Relaxed crystal structures

BiSbBr2 (C2/m), relaxed in r2SCAN+rVV10:
{"group": "C2/m", "cell": {"a": 13.368, "b": 4.165, "c": 10.663, "beta": 114.22}, "sites": [["Sb", "4i", 0.1777, 0, 0.5032], ["Bi", "4i", 0.0441, 0, 0.2014], ["Br", "4i", 0.3372, 0, 0.8743], ["Br", "4i", 0.5725, 0, 0.7254]]}

Bi2IBr (C2/m), relaxed in r2SCAN+rVV10:
{"group": "C2/m", "cell": {"a": 14.328, "b": 4.294, "c": 11.217, "beta": 118.47}, "sites": [["Bi", "4i", 0.1779, 0, 0.5047], ["Bi", "4i", 0.0375, 0, 0.1976], ["Br", "4i", 0.3504, 0, 0.8623], ["I", "4i", 0.59, 0, 0.7421]]}

Bi2IBr (C2/m), relaxed in r2SCAN+D4:
{"group": "C2/m", "cell": {"a": 14.51, "b": 4.301, "c": 11.357, "beta": 118.69}, "sites": [["Bi", "4i", 0.1787, 0, 0.5042], ["Bi", "4i", 0.0387, 0, 0.1998], ["Br", "4i", 0.3511, 0, 0.86], ["I", "4i", 0.5885, 0, 0.7432]]}

BiSbIBr (C2/m), relaxed in r2SCAN+D4:
{"group": "C2/m", "cell": {"a": 14.374, "b": 4.241, "c": 11.258, "beta": 119.2}, "sites": [["Bi", "4i", 0.1755, 0, 0.4999], ["Sb", "4i", 0.0395, 0, 0.1975], ["Br", "4i", 0.3488, 0, 0.8545], ["I", "4i", 0.5857, 0, 0.7461]]}

Bi2ICl (C2/m), relaxed in r2SCAN+rVV10:
{"group": "C2/m", "cell": {"a": 13.954, "b": 4.262, "c": 11.423, "beta": 122.57}, "sites": [["Bi", "4i", 0.1733, 0, 0.4995], ["Bi", "4i", 0.0224, 0, 0.183], ["Cl", "4i", 0.3618, 0, 0.8493], ["I", "4i", 0.6187, 0, 0.7802]]}
